Relaxed structures: Pnma PrScO3(101) on Cmc21 SrBi2Ta2O9(100)

1 cell of PrScO3(101) on 2 of SrBi2Ta2O9(100), with [010] along [01-1]; the film is strained by −2.7% and −3.2% in the plane and +2.9% along its normal. The learned potential PET-MAD placed the film on the substrate, for up to three pairs of terminations. DFT then relaxed up to 6 Å on each side of the interface, with the rest of the substrate held and the rest of the film rigid, and the same atoms of each slab alone.

The interface (16 Bi, 132 O, 20 Pr, 20 Sc, 8 Sr and 16 Ta atoms), relaxed in r2SCAN+rVV10:
212
Lattice="5.518 5.5331 0 -5.518 5.5331 0 0 0 60.48" pbc="T T F"
O -1.363 5.213 7.306
O 4.155 5.213 7.306
O -4.125 5.875 7.306
O 1.394 5.875 7.306
Bi -0.221 0.95 8.415
Bi -2.981 4.596 8.403
Bi 2.537 4.596 8.403
Bi -0.221 6.483 8.415
O 0.115 4.758 9.716
O -2.646 6.312 9.716
O 2.872 6.312 9.716
O 0.115 10.291 9.716
O -1.224 2.709 11.455
O 1.533 2.82 11.461
Ta 0.074 4.178 11.516
Ta -2.684 6.886 11.517
Ta 2.834 6.886 11.517
O -1.224 8.242 11.455
O 1.533 8.353 11.461
Ta 0.074 9.712 11.516
O -1.313 5.49 11.977
O 4.205 5.49 11.977
O -4.073 5.575 11.976
O 1.445 5.575 11.976
Sr 0.033 1.392 13.593
O 0.132 3.922 13.593
Sr -2.725 4.141 13.593
Sr 2.792 4.141 13.593
Sr 0.034 6.925 13.593
O -2.627 7.144 13.593
O 2.891 7.144 13.593
O 0.132 9.455 13.593
O -1.349 5.449 15.306
O 4.169 5.449 15.306
O -4.108 5.617 15.306
O 1.41 5.617 15.306
O -1.154 2.648 15.694
O 1.605 2.885 15.694
Ta 0.073 4.16 15.695
Ta -2.685 6.906 15.695
Ta 2.832 6.906 15.695
O -1.154 8.182 15.694
O 1.605 8.418 15.694
Ta 0.073 9.693 15.695
O 0.152 4.501 17.543
O -2.607 6.566 17.543
O 2.911 6.565 17.543
O 0.152 10.034 17.543
Bi -0.213 1.216 18.538
Bi -2.972 4.317 18.538
Bi 2.546 4.317 18.538
Bi -0.213 6.749 18.538
O -1.463 2.712 19.749
O 1.296 2.821 19.749
O -1.463 8.245 19.749
O 1.296 8.354 19.749
O -1.463 5.478 19.814
O 4.055 5.479 19.814
O -4.222 5.588 19.814
O 1.296 5.588 19.814
Bi -0.213 3.983 21.026
Bi -2.972 7.083 21.026
Bi 2.546 7.083 21.026
Bi -0.213 9.516 21.026
O 0.152 1.734 22.02
O -2.607 3.799 22.02
O 2.911 3.799 22.02
O 0.152 7.267 22.02
Ta 0.074 1.393 23.869
Ta -2.685 4.14 23.869
Ta 2.833 4.14 23.869
O -1.154 5.415 23.869
O 4.364 5.415 23.869
O -3.913 5.651 23.869
O 1.605 5.651 23.869
Ta 0.073 6.926 23.869
O -1.349 2.682 24.258
O 1.41 2.851 24.258
O -1.349 8.215 24.258
O 1.41 8.384 24.258
O 0.132 1.156 25.97
Sr 0.033 4.158 25.97
O -2.627 4.377 25.97
O 2.891 4.378 25.97
O 0.132 6.689 25.97
Sr -2.725 6.908 25.97
Sr 2.792 6.908 25.97
Sr 0.034 9.691 25.97
O 1.443 2.824 27.634
O 1.423 8.34 27.586
O -1.317 2.724 27.735
O -1.331 8.252 27.653
Ta 2.846 4.172 28.002
O -3.971 5.581 28.02
Ta 0.081 6.943 28.031
Ta 0.116 1.421 28.14
Ta -2.687 4.119 28.085
O -1.218 5.48 28.142
O 4.308 5.467 28.099
O 1.533 5.596 28.059
O 0.324 1.697 29.943
O -2.971 3.691 29.888
O 2.797 3.747 29.876
O 0.148 7.432 29.885
Bi 0.28 9.375 30.784
Bi -2.811 7.49 30.98
Bi 0.44 4.611 31.148
Bi 3.227 7.8 31.772
O -1.246 8.522 32.044
O 1.374 2.963 32.223
O -1.373 4.214 32.165
O 1.326 5.941 32.511
O 1.544 8.86 32.451
Pr 2.768 4.466 33.904
O 3.631 7.397 33.962
Pr 0 7.611 33.993
O -2.493 7.654 34.301
O -0.39 10.101 34.287
Pr 0.528 1.619 34.455
O 0.294 3.895 34.463
Pr -2.127 4.315 34.474
O -3.603 5.637 35.75
O 1.453 8.332 35.725
O -0.693 6.146 35.848
O 2.194 5.404 36.01
Sc 0.312 10.006 36.219
Sc -2.393 7.184 36.332
Sc 3.095 7.199 36.271
Sc 0.39 4.458 36.364
O -1.446 3.464 36.59
O -0.676 0.686 36.655
O 1.468 2.755 36.797
O -1.187 8.762 36.868
Pr 0.256 7.333 38.135
Pr 2.978 4.572 38.224
O 2.623 7.157 38.33
O 0.42 4.975 38.418
O -2.352 6.609 38.394
O 0.918 9.931 38.374
Pr 0.581 1.43 38.524
Pr -2.237 4.259 38.647
O -0.759 2.786 39.88
O 2.136 3.295 40.038
O 4.26 5.437 40.023
O -0.547 8.101 40.181
Sc 0.438 4.355 40.448
Sc -2.321 7.121 40.446
Sc 3.196 7.12 40.448
Sc 0.438 9.887 40.448
O -4.098 6.142 40.717
O -1.266 5.409 40.855
O 2.128 8.798 40.879
O 1.633 5.924 41.018
Pr 3.118 4.447 42.261
Pr 0.309 7.267 42.373
O 0.444 3.76 42.516
O 3.785 7.051 42.522
O -2.237 7.622 42.528
O -0.054 9.86 42.524
Pr -2.096 4.113 42.671
Pr 0.616 1.399 42.782
O -3.423 5.457 44.028
O -0.528 5.966 44.186
O 1.596 8.109 44.171
O 2.307 5.24 44.329
Sc 0.533 4.259 44.594
Sc -2.226 7.027 44.596
Sc 3.292 7.025 44.596
Sc 0.532 9.792 44.596
O -1.244 3.281 44.865
O 1.588 2.547 45.003
O 4.982 5.937 45.027
O -1.031 8.596 45.166
Pr 0.453 7.118 46.409
Pr 3.163 4.405 46.521
O 0.616 4.76 46.676
O -2.22 6.432 46.665
O 2.799 6.998 46.672
O 1.12 9.723 46.67
Pr 0.758 1.251 46.819
Pr -2.048 4.071 46.93
O -0.57 2.595 48.176
O 4.461 5.275 48.34
O 2.291 3.091 48.358
O -0.342 7.9 48.47
Sc 0.613 4.211 48.709
Sc 3.341 6.95 48.718
Sc -2.108 6.953 48.74
Sc 0.6 9.669 48.746
O -3.904 5.935 49.017
O -1.107 5.217 49.118
O 2.325 8.661 49.145
O 1.808 5.75 49.234
Pr 3.231 4.309 50.717
O 0.584 3.711 50.769
Pr 0.585 6.981 50.807
O 3.844 6.968 50.77
O -2.03 7.422 50.832
O 0.122 9.599 50.834
Pr 0.631 1.397 50.861
Pr -2.004 4.043 50.994
O 1.982 5.58 52.148
O -3.517 5.557 52.369
O -0.619 5.8 52.625
O 1.75 8.185 52.622
Sc 0.68 4.173 52.837
Sc -2.22 6.944 52.769
Sc 3.383 6.887 52.838
Sc 0.613 9.793 52.769
O -0.867 2.905 52.9
O 2.257 2.997 53.109
O 4.569 5.327 53.137

The strained slab of Pnma PrScO3(101) alone (60 O, 20 Pr and 20 Sc atoms), relaxed in r2SCAN+rVV10:
100
Lattice="5.518 5.5331 0 -5.518 5.5331 0 0 0 33.6" pbc="T T F"
O 1.19 6.385 6.655
Pr 2.601 4.973 7.649
Pr -0.113 7.698 7.838
O -2.601 7.876 7.959
O -0.292 10.192 7.959
O 0.212 3.931 8.126
O 3.643 7.378 8.125
Pr 0.453 1.599 8.318
Pr -2.142 4.201 8.289
O -3.574 5.636 9.506
O -0.755 6.186 9.589
O 1.394 8.344 9.591
O 2.131 5.451 9.852
Sc -2.445 7.278 10.01
Sc 0.304 10.036 10.006
Sc 0.348 4.494 10.115
Sc 3.082 7.238 10.114
O -1.49 3.546 10.394
O 1.365 2.753 10.504
O 4.817 6.212 10.506
O -1.225 8.812 10.619
Pr 0.214 7.37 11.898
Pr 2.965 4.617 12.018
O 0.389 4.998 12.172
O -2.388 6.69 12.153
O 2.58 7.201 12.172
O 0.893 9.977 12.159
Pr 0.57 1.477 12.322
Pr -2.269 4.331 12.45
O -0.782 2.836 13.665
O 2.113 3.345 13.823
O 4.237 5.488 13.808
O -0.57 8.152 13.966
Sc 0.415 4.406 14.233
Sc -2.344 7.171 14.231
Sc 3.173 7.171 14.234
Sc 0.415 9.938 14.233
O -4.121 6.193 14.502
O -1.289 5.46 14.64
O 2.105 8.849 14.664
O 1.61 5.975 14.803
Pr 3.094 4.498 16.047
Pr 0.286 7.317 16.159
O 0.421 3.811 16.302
O 3.761 7.102 16.307
O -2.26 7.672 16.313
O -0.078 9.911 16.309
Pr -2.119 4.164 16.456
Pr 0.593 1.45 16.567
O -3.446 5.508 17.814
O -0.551 6.017 17.971
O 1.572 8.159 17.956
O 2.284 5.291 18.114
Sc 0.51 4.31 18.379
Sc -2.249 7.077 18.381
Sc 3.269 7.076 18.381
Sc 0.508 9.843 18.382
O -1.267 3.331 18.65
O 1.565 2.598 18.788
O 4.959 5.987 18.812
O -1.054 8.647 18.951
Pr 0.43 7.169 20.195
Pr 3.14 4.456 20.307
O -2.243 6.483 20.45
O 0.593 4.811 20.461
O 2.776 7.049 20.457
O 1.097 9.774 20.455
Pr 0.735 1.302 20.604
Pr -2.071 4.122 20.715
O -0.593 2.646 21.962
O 2.267 3.142 22.144
O 4.438 5.325 22.126
O -0.365 7.951 22.255
Sc 0.59 4.261 22.494
Sc -2.131 7.004 22.525
Sc 3.317 7 22.503
Sc 0.577 9.72 22.532
O -3.927 5.985 22.803
O -1.13 5.268 22.904
O 2.302 8.712 22.93
O 1.785 5.801 23.02
Pr 3.208 4.359 24.502
Pr 0.608 1.448 24.646
O 0.561 3.761 24.554
Pr 0.562 7.032 24.592
O 3.821 7.019 24.555
O -2.053 7.472 24.617
O 0.099 9.65 24.62
Pr -2.027 4.094 24.779
O 1.959 5.63 25.934
O -3.54 5.607 26.154
O -0.642 5.851 26.411
O 1.727 8.235 26.407
Sc 0.657 4.224 26.622
Sc 3.36 6.937 26.624
Sc -2.243 6.995 26.554
Sc 0.59 9.844 26.555
O -0.891 2.955 26.685
O 2.234 3.048 26.894
O 4.546 5.377 26.922

The interface (16 Bi, 132 O, 20 Pr, 20 Sc, 8 Sr and 16 Ta atoms), relaxed in r2SCAN+rVV10:
212
Lattice="5.518 5.5331 0 -5.518 5.5331 0 0 0 60.48" pbc="T T F"
O -1.363 5.213 6.763
O 4.155 5.213 6.763
O -4.125 5.875 6.763
O 1.394 5.875 6.763
Bi -0.221 0.95 7.873
Bi -2.981 4.596 7.861
Bi 2.537 4.596 7.861
Bi -0.221 6.483 7.873
O 0.115 4.758 9.174
O -2.646 6.312 9.174
O 2.872 6.312 9.174
O 0.115 10.291 9.174
O -1.224 2.709 10.913
O 1.533 2.82 10.919
O -1.224 8.242 10.913
O 1.533 8.353 10.919
Ta 0.074 4.178 10.974
Ta -2.684 6.886 10.975
Ta 2.834 6.886 10.975
Ta 0.074 9.712 10.974
O -1.313 5.49 11.434
O 4.205 5.49 11.434
O -4.073 5.575 11.433
O 1.445 5.575 11.433
Sr 0.033 1.392 13.051
O 0.132 3.922 13.051
Sr -2.725 4.141 13.051
Sr 2.792 4.141 13.051
Sr 0.034 6.925 13.051
O -2.627 7.144 13.051
O 2.891 7.144 13.051
O 0.132 9.455 13.051
O -1.349 5.449 14.764
O 4.169 5.449 14.764
O -4.108 5.617 14.764
O 1.41 5.617 14.764
O -1.154 2.648 15.152
O 1.605 2.885 15.152
Ta 0.073 4.16 15.153
Ta -2.685 6.906 15.153
Ta 2.832 6.906 15.153
O -1.154 8.182 15.152
O 1.605 8.418 15.152
Ta 0.073 9.693 15.153
O 0.152 4.501 17.001
O -2.607 6.566 17.001
O 2.911 6.565 17.001
O 0.152 10.034 17.001
Bi -0.213 1.216 17.995
Bi -2.972 4.317 17.995
Bi 2.546 4.317 17.995
Bi -0.213 6.749 17.995
O -1.463 2.712 19.207
O 1.296 2.821 19.207
O -1.463 8.245 19.207
O 1.296 8.354 19.207
O -1.463 5.478 19.272
O 4.055 5.479 19.272
O -4.222 5.588 19.272
O 1.296 5.588 19.272
Bi -0.213 3.983 20.484
Bi -2.972 7.083 20.484
Bi 2.546 7.083 20.484
Bi -0.213 9.516 20.484
O 0.152 1.734 21.478
O -2.607 3.799 21.478
O 2.911 3.799 21.478
O 0.152 7.267 21.478
Ta 0.074 1.393 23.327
Ta -2.685 4.14 23.327
Ta 2.833 4.14 23.327
O -1.154 5.415 23.327
O 4.364 5.415 23.327
O -3.913 5.651 23.327
O 1.605 5.651 23.327
Ta 0.073 6.926 23.327
O -1.349 2.682 23.715
O 1.41 2.851 23.715
O -1.349 8.215 23.715
O 1.41 8.384 23.715
O 0.132 1.156 25.428
Sr 0.033 4.158 25.428
O -2.627 4.377 25.428
O 2.891 4.378 25.428
O 0.132 6.689 25.428
Sr -2.725 6.908 25.428
Sr 2.792 6.908 25.428
Sr 0.034 9.691 25.428
O -1.309 2.731 27.074
O 1.43 2.822 27.088
O -1.324 8.251 27.058
O 1.45 8.334 27.065
Ta 0.084 1.389 27.509
Ta -2.684 4.124 27.483
O 4.286 5.495 27.506
O -3.982 5.57 27.52
Ta 0.054 6.948 27.483
Ta 2.829 4.127 27.553
O -1.227 5.472 27.558
O 1.521 5.614 27.609
O 0.097 1.847 29.34
O -2.635 3.564 29.331
O 2.958 3.669 29.325
O 0.111 7.546 29.312
Bi 2.345 7.349 30.393
Bi -0.23 3.568 30.52
Bi -0.892 8.71 30.843
O -1.334 6.846 31.604
O 1.237 8.557 31.638
O -1.411 2.175 31.669
O 1.369 3.21 31.768
Bi -3.557 6.332 31.908
O -2.442 4.925 33.336
O -5.147 5.536 33.308
Sc -1.193 1.276 33.617
O -3.024 7.472 33.648
Sc 1.428 9.177 33.634
Sc -1.108 6.576 33.707
Sc 1.427 3.684 33.759
O 0.478 5.392 34.133
O -0.332 8.354 34.082
O 2.654 7.672 34.263
O -0.063 2.611 34.416
Pr -1.51 3.977 35.633
Pr -4.095 6.527 35.583
O 2.133 3.8 35.749
O 4.274 5.942 35.7
O -3.995 4.204 35.782
O -1.693 6.427 35.806
Pr 1.743 6.311 35.943
Pr -1.058 9.125 36.112
O 0.416 7.612 37.359
O -2.23 2.623 37.453
O -0.126 4.715 37.455
O 0.614 1.9 37.601
Sc 1.584 3.682 37.833
Sc 4.353 6.46 37.835
Sc -1.155 6.426 37.855
Sc 1.586 9.19 37.877
O 2.587 5.456 38.112
O -0.102 10.28 38.245
O -2.237 8.121 38.26
O -2.749 5.246 38.379
Pr -1.25 3.773 39.651
Pr -4.058 6.593 39.763
O -1.087 1.414 39.917
O 1.096 3.653 39.913
O -0.583 6.377 39.911
O 1.595 8.62 39.906
Pr -0.945 8.972 40.06
Pr 1.767 6.258 40.171
O 3.245 4.783 41.418
O -4.895 5.292 41.575
O -2.772 7.434 41.56
O -2.061 4.566 41.718
Sc 1.682 3.585 41.986
Sc -1.075 6.351 41.985
Sc 4.442 6.352 41.985
Sc 1.683 9.118 41.983
O -0.093 8.14 42.254
O 0.615 5.263 42.416
O 2.739 7.406 42.392
O 0.12 2.389 42.555
Pr -3.914 6.444 43.799
Pr -1.204 3.731 43.911
O 2.271 3.516 44.059
O -3.751 4.086 44.065
O 4.449 5.758 44.054
O -1.568 6.324 44.061
Pr 1.908 6.11 44.208
Pr -0.897 8.93 44.319
O 0.581 7.454 45.566
O -2.041 2.43 45.723
O 0.082 4.573 45.708
O 0.793 1.704 45.866
Sc 1.778 3.49 46.134
Sc -0.982 6.256 46.134
Sc 4.537 6.257 46.131
Sc 1.778 9.024 46.133
O 2.761 5.278 46.403
O 0.075 10.078 46.54
O -2.049 7.934 46.564
O -2.544 5.06 46.703
Pr -1.049 3.555 47.973
Pr -3.876 6.401 48.077
O -0.953 1.198 48.223
O 1.304 3.466 48.22
O -0.414 6.234 48.208
O 1.791 8.456 48.205
Pr 1.954 6.083 48.448
Pr -0.817 8.859 48.351
O 3.382 4.65 49.774
O -4.722 5.148 49.877
O -2.638 7.242 49.885
O -1.858 4.373 50.008
Sc -0.911 6.211 50.269
Sc 1.825 8.956 50.267
Sc 1.865 3.414 50.385
Sc 4.616 6.171 50.378
O 0.043 7.996 50.555
O 0.748 5.082 50.817
O 2.944 7.286 50.803
O 0.232 2.276 50.882
Pr -1.19 3.703 52.128
Pr -3.788 6.305 52.133
O -3.533 3.999 52.269
O -1.486 6.046 52.272
O 2.454 3.271 52.43
O 4.759 5.581 52.427
Pr 2.256 5.781 52.577
Pr -0.451 8.501 52.75
O 0.958 7.107 53.699

The strained slab of Pnma PrScO3(101) alone (60 O, 20 Pr and 20 Sc atoms), relaxed in r2SCAN+rVV10:
100
Lattice="5.518 5.5331 0 -5.518 5.5331 0 0 0 33.6" pbc="T T F"
O -2.373 8.12 6.662
O -0.089 10.416 6.686
O -2.483 4.999 6.912
Sc -1.207 6.548 6.978
Sc 1.492 9.252 6.977
Sc 1.576 3.612 7.093
Sc 4.42 6.47 7.093
O 0.393 5.188 7.259
O 2.847 7.653 7.256
O 0.205 2.308 7.55
O 0.231 7.811 7.623
Pr -1.353 3.866 8.777
O 2.1 3.826 9.002
O -3.956 4.173 9.03
O 4.209 5.952 9.004
Pr 1.625 6.415 9.016
Pr -3.961 6.475 9.024
O -1.663 6.483 9.03
Pr -1.02 9.079 9.097
O 0.382 7.658 10.559
O -2.23 2.672 10.668
O -0.154 4.752 10.653
O 0.559 1.96 10.825
Sc 1.582 3.757 11.066
Sc -1.153 6.468 11.087
Sc 4.284 6.465 11.073
Sc 1.567 9.198 11.096
O 2.5 5.543 11.341
O -0.121 10.315 11.445
O -2.807 5.322 11.543
O -2.276 8.147 11.47
Pr -1.286 3.816 12.87
Pr -4.094 6.636 12.982
O -1.123 1.458 13.136
O 1.06 3.696 13.133
O -0.619 6.421 13.13
O 1.559 8.663 13.125
Pr -0.981 9.015 13.279
Pr 1.731 6.302 13.39
O 3.209 4.826 14.637
O -4.931 5.335 14.794
O -2.808 7.478 14.779
O -2.097 4.609 14.937
Sc 1.646 3.628 15.205
Sc -1.111 6.395 15.205
Sc 4.406 6.396 15.204
Sc 1.647 9.162 15.202
O -0.129 8.183 15.473
O 0.579 5.306 15.635
O 2.703 7.45 15.611
O 0.084 2.432 15.774
Pr -3.95 6.488 17.018
Pr -1.24 3.774 17.13
O 2.235 3.559 17.278
O -3.787 4.129 17.284
O 4.413 5.801 17.273
O -1.604 6.367 17.281
Pr 1.872 6.154 17.427
Pr -0.933 8.973 17.538
O 0.545 7.498 18.785
O -2.077 2.474 18.942
O 0.046 4.616 18.927
O 0.757 1.748 19.085
Sc 1.742 3.533 19.353
Sc -1.018 6.3 19.353
Sc 4.501 6.3 19.351
Sc 1.742 9.067 19.352
O 2.725 5.321 19.622
O -2.085 7.977 19.784
O 0.039 10.121 19.759
O -2.58 5.104 19.922
Pr -1.085 3.598 21.192
Pr -3.912 6.445 21.296
O -0.989 1.241 21.442
O 1.267 3.51 21.439
O -0.45 6.277 21.427
O 1.755 8.5 21.424
Pr -0.853 8.902 21.57
Pr 1.918 6.126 21.667
O 3.346 4.693 22.994
O -4.758 5.192 23.096
O -2.674 7.285 23.105
O -1.894 4.416 23.227
Sc -0.947 6.254 23.488
Sc 1.789 9 23.486
Sc 1.829 3.457 23.604
Sc 4.58 6.215 23.597
O 0.007 8.039 23.774
O 0.712 5.126 24.036
O 2.908 7.33 24.022
O 0.196 2.319 24.101
Pr -1.226 3.747 25.348
Pr -3.824 6.348 25.352
O -3.569 4.043 25.488
O -1.522 6.09 25.491
O 2.418 3.315 25.649
O 4.723 5.624 25.646
Pr 2.22 5.825 25.796
Pr -0.487 8.544 25.969
O 0.922 7.15 26.919

The interface (16 Bi, 132 O, 20 Pr, 20 Sc, 8 Sr and 16 Ta atoms), relaxed in r2SCAN+rVV10:
212
Lattice="5.518 5.5331 0 -5.518 5.5331 0 0 0 60.48" pbc="T T F"
O -1.363 5.213 6.747
O 4.155 5.213 6.747
O -4.125 5.875 6.747
O 1.394 5.875 6.747
Bi -2.981 4.596 7.845
Bi 2.537 4.596 7.845
Bi -0.221 0.95 7.857
Bi -0.221 6.483 7.857
O 0.115 4.758 9.158
O -2.646 6.312 9.157
O 2.872 6.312 9.157
O 0.115 10.291 9.158
O -1.224 2.709 10.897
O 1.533 2.82 10.903
O -1.224 8.242 10.897
O 1.533 8.353 10.903
Ta 0.074 4.178 10.957
Ta -2.684 6.886 10.959
Ta 2.834 6.886 10.959
Ta 0.074 9.712 10.957
O -1.313 5.49 11.418
O 4.205 5.49 11.418
O -4.073 5.575 11.417
O 1.445 5.575 11.417
Sr 0.033 1.392 13.035
O 0.132 3.922 13.035
Sr -2.725 4.141 13.035
Sr 2.792 4.141 13.035
Sr 0.034 6.925 13.035
O -2.627 7.144 13.035
O 2.891 7.144 13.035
O 0.132 9.455 13.035
O -1.349 5.449 14.747
O 4.169 5.449 14.747
O -4.108 5.617 14.747
O 1.41 5.617 14.747
O -1.154 2.648 15.136
O 1.605 2.885 15.136
Ta 0.073 4.16 15.136
Ta -2.685 6.906 15.136
Ta 2.832 6.906 15.136
O -1.154 8.182 15.136
O 1.605 8.418 15.136
Ta 0.073 9.693 15.136
O 0.152 4.501 16.985
O -2.607 6.566 16.985
O 2.911 6.565 16.985
O 0.152 10.034 16.985
Bi -0.213 1.216 17.979
Bi -2.972 4.317 17.979
Bi 2.546 4.317 17.979
Bi -0.213 6.749 17.979
O -1.463 2.712 19.191
O 1.296 2.821 19.191
O -1.463 8.245 19.191
O 1.296 8.354 19.191
O -1.463 5.478 19.256
O 4.055 5.479 19.256
O -4.222 5.588 19.256
O 1.296 5.588 19.256
Bi -0.213 3.983 20.467
Bi -2.972 7.083 20.467
Bi 2.546 7.083 20.467
Bi -0.213 9.516 20.467
O 0.152 1.734 21.462
O -2.607 3.799 21.462
O 2.911 3.799 21.462
O 0.152 7.267 21.462
Ta 0.074 1.393 23.31
Ta -2.685 4.14 23.31
Ta 2.833 4.14 23.31
O -1.154 5.415 23.311
O 4.364 5.415 23.311
O -3.913 5.651 23.311
O 1.605 5.651 23.311
Ta 0.073 6.926 23.31
O -1.349 2.682 23.699
O 1.41 2.851 23.699
O -1.349 8.215 23.699
O 1.41 8.384 23.699
O 0.132 1.156 25.412
Sr 0.033 4.158 25.412
O -2.627 4.377 25.412
O 2.891 4.378 25.412
O 0.132 6.689 25.412
Sr -2.725 6.908 25.412
Sr 2.792 6.908 25.412
Sr 0.034 9.691 25.412
O 1.437 2.815 27.05
O -1.315 2.706 27.052
O -1.331 8.263 27.087
O 1.434 8.354 27.163
Ta 0.071 1.379 27.441
Ta -2.668 4.129 27.516
Ta 2.819 4.143 27.471
O -1.208 5.469 27.472
O 4.3 5.468 27.517
O -3.971 5.602 27.547
O 1.541 5.595 27.547
Ta 0.058 6.956 27.584
O 0.159 1.896 29.292
O -2.394 3.75 29.329
O 2.781 3.664 29.333
O -0.061 7.307 29.392
Bi -0.245 3.753 30.226
Bi -2.869 7.345 30.347
Bi 2.511 7.178 30.947
Bi -0.161 9.41 30.907
O -1.324 2.699 31.596
O 1.321 2.851 31.646
O -1.532 8.053 31.77
O 1.428 8.607 31.848
O -0.49 10.238 32.842
O 2.706 6.356 32.894
Pr -0.207 1.481 33.332
Pr 2.759 4.093 33.364
O 1.243 2.763 34.544
O -3.975 5.529 34.637
O -1.533 2.985 34.703
Sc 2.631 7.019 34.949
Sc 0.061 9.769 34.91
O 1.119 8.181 35.2
Sc -0.087 4.189 35.29
O 4.338 5.864 35.31
Sc -2.834 6.954 35.27
O -1.686 8.644 35.305
O 1.585 5.309 35.418
O -1.295 5.736 35.748
Pr -2.811 4.207 36.897
Pr 0.093 7.14 37.009
O -0.01 3.621 37.18
O -3.4 7.045 37.171
O 2.745 7.418 37.182
O 0.383 9.825 37.17
Pr -0.297 1.221 37.343
Pr 2.547 4.053 37.278
O 3.816 5.334 38.713
O 0.954 5.848 38.792
O -1.196 8.005 38.785
O -1.899 5.133 38.954
Sc -0.125 4.152 39.219
Sc -2.884 6.919 39.222
Sc 2.634 6.92 39.221
Sc -0.124 9.685 39.222
O 1.652 3.174 39.491
O -1.181 2.441 39.628
O -4.574 5.83 39.653
O 1.438 8.489 39.791
Pr -0.046 7.012 41.035
Pr -2.755 4.298 41.147
O -0.209 4.653 41.301
O 2.627 6.325 41.29
O -2.392 6.891 41.298
O -0.713 9.616 41.295
Pr -0.35 1.145 41.445
Pr 2.456 3.964 41.555
O 0.977 2.489 42.802
O -4.042 5.14 42.945
O -1.918 2.998 42.959
O 0.765 7.805 43.102
Sc -0.22 4.058 43.37
Sc -2.978 6.824 43.37
Sc 2.539 6.824 43.368
Sc -0.22 9.59 43.37
O 4.316 5.845 43.639
O 1.484 5.112 43.776
O -1.91 8.501 43.801
O -1.415 5.628 43.94
Pr -2.9 4.15 45.183
Pr -0.091 6.97 45.295
O -0.226 3.464 45.438
O -3.567 6.755 45.444
O 2.455 7.325 45.449
O 0.272 9.563 45.446
Pr 2.314 3.816 45.593
Pr -0.398 1.103 45.703
O 3.641 5.16 46.95
O 0.746 5.669 47.108
O -1.378 7.812 47.093
O -2.089 4.943 47.25
Sc -0.315 3.962 47.516
Sc -3.074 6.728 47.518
Sc 2.445 6.73 47.518
Sc -0.313 9.495 47.518
O 1.462 2.984 47.787
O -1.37 2.25 47.925
O -4.764 5.64 47.949
O 1.268 8.315 47.999
Pr -0.156 6.883 49.409
Pr -3.014 4.031 49.491
O 2.33 6.234 49.54
O -0.813 9.366 49.541
O -0.443 4.461 49.617
O -2.572 6.605 49.614
Pr -0.466 1.044 49.735
Pr 2.397 3.921 49.846
O 0.893 2.412 51.131
O -2.038 2.851 51.415
O -4.184 5.005 51.403
O 0.745 7.791 51.383
O 4.004 5.525 51.503
Sc -0.349 3.967 51.551
Sc -3.071 6.696 51.55
Sc 2.439 6.612 51.805
Sc -0.435 9.487 51.796
O 1.071 5.165 52.107
O -1.884 8.124 52.112
O -1.675 5.376 52.601
Pr -3.217 3.821 53.431
Pr -0.148 6.902 53.494
O 2.153 7.181 53.748
O 0.131 9.21 53.742

The strained slab of Pnma PrScO3(101) alone (60 O, 20 Pr and 20 Sc atoms), relaxed in r2SCAN+rVV10:
100
Lattice="5.518 5.5331 0 -5.518 5.5331 0 0 0 34.56" pbc="T T F"
O 2.933 6.528 6.916
O -0.505 9.981 6.919
Pr -0.276 1.225 7.223
Pr 2.837 4.35 7.344
O 1.261 2.768 8.041
O -1.496 3.002 8.597
O -4.022 5.54 8.598
Sc 2.666 7.074 8.864
Sc 0.037 9.715 8.868
Sc -0.044 4.175 9.112
Sc -2.854 6.994 9.116
O 1.096 8.14 9.133
O 1.638 5.291 9.306
O 4.364 5.882 9.258
O -1.742 8.681 9.309
O -1.282 5.751 9.536
Pr -2.788 4.238 10.772
Pr 0.076 7.112 10.92
O 0.023 3.644 11.039
O -3.385 7.06 11.044
O 2.775 7.447 11.11
O 0.41 9.826 11.112
Pr 2.558 4.068 11.217
Pr -0.278 1.23 11.282
O 3.831 5.345 12.646
O 0.967 5.852 12.707
O -1.186 8.008 12.7
O -1.883 5.143 12.861
Sc -0.109 4.162 13.126
Sc -2.868 6.928 13.128
Sc 2.65 6.929 13.128
Sc -0.108 9.695 13.128
O 1.668 3.183 13.397
O -1.164 2.45 13.535
O -4.558 5.839 13.559
O 1.454 8.499 13.698
Pr -0.03 7.021 14.941
Pr -2.739 4.308 15.053
O -0.193 4.663 15.208
O 2.643 6.335 15.197
O -2.376 6.901 15.204
O -0.697 9.626 15.202
Pr -0.334 1.154 15.351
Pr 2.472 3.974 15.462
O 0.993 2.498 16.708
O -1.902 3.007 16.866
O -4.026 5.15 16.851
O 0.781 7.814 17.009
Sc -0.204 4.068 17.276
Sc -2.962 6.833 17.276
Sc 2.555 6.833 17.274
Sc -0.204 9.6 17.276
O 4.332 5.855 17.545
O 1.5 5.121 17.683
O -1.894 8.511 17.707
O -1.399 5.637 17.846
Pr -2.884 4.159 19.089
Pr -0.075 6.979 19.201
O -0.21 3.473 19.345
O -3.551 6.764 19.35
O 2.471 7.334 19.356
O 0.289 9.572 19.352
Pr 2.33 3.826 19.499
Pr -0.382 1.112 19.61
O 3.657 5.17 20.857
O 0.762 5.679 21.014
O -1.362 7.821 20.999
O -2.073 4.952 21.157
Sc -0.299 3.972 21.422
Sc -3.058 6.738 21.424
Sc 2.461 6.739 21.424
Sc -0.297 9.505 21.425
O 1.478 2.993 21.693
O -1.354 2.26 21.831
O -4.748 5.649 21.855
O 1.284 8.325 21.905
Pr -0.14 6.893 23.316
Pr -2.998 4.041 23.397
O 2.346 6.244 23.446
O -0.797 9.375 23.447
O -0.427 4.471 23.523
O -2.556 6.614 23.521
Pr -0.45 1.053 23.641
Pr 2.413 3.93 23.753
O 0.909 2.421 25.037
O -2.022 2.861 25.321
O -4.168 5.014 25.309
O 0.761 7.801 25.289
O 4.02 5.535 25.409
Sc -0.333 3.976 25.457
Sc -3.055 6.706 25.457
Sc 2.456 6.622 25.711
Sc -0.419 9.496 25.702
O 1.087 5.175 26.013
O -1.868 8.133 26.019
O -1.659 5.385 26.507
Pr -3.201 3.83 27.338
Pr -0.133 6.912 27.401
O 0.147 9.22 27.649
O 2.169 7.191 27.654
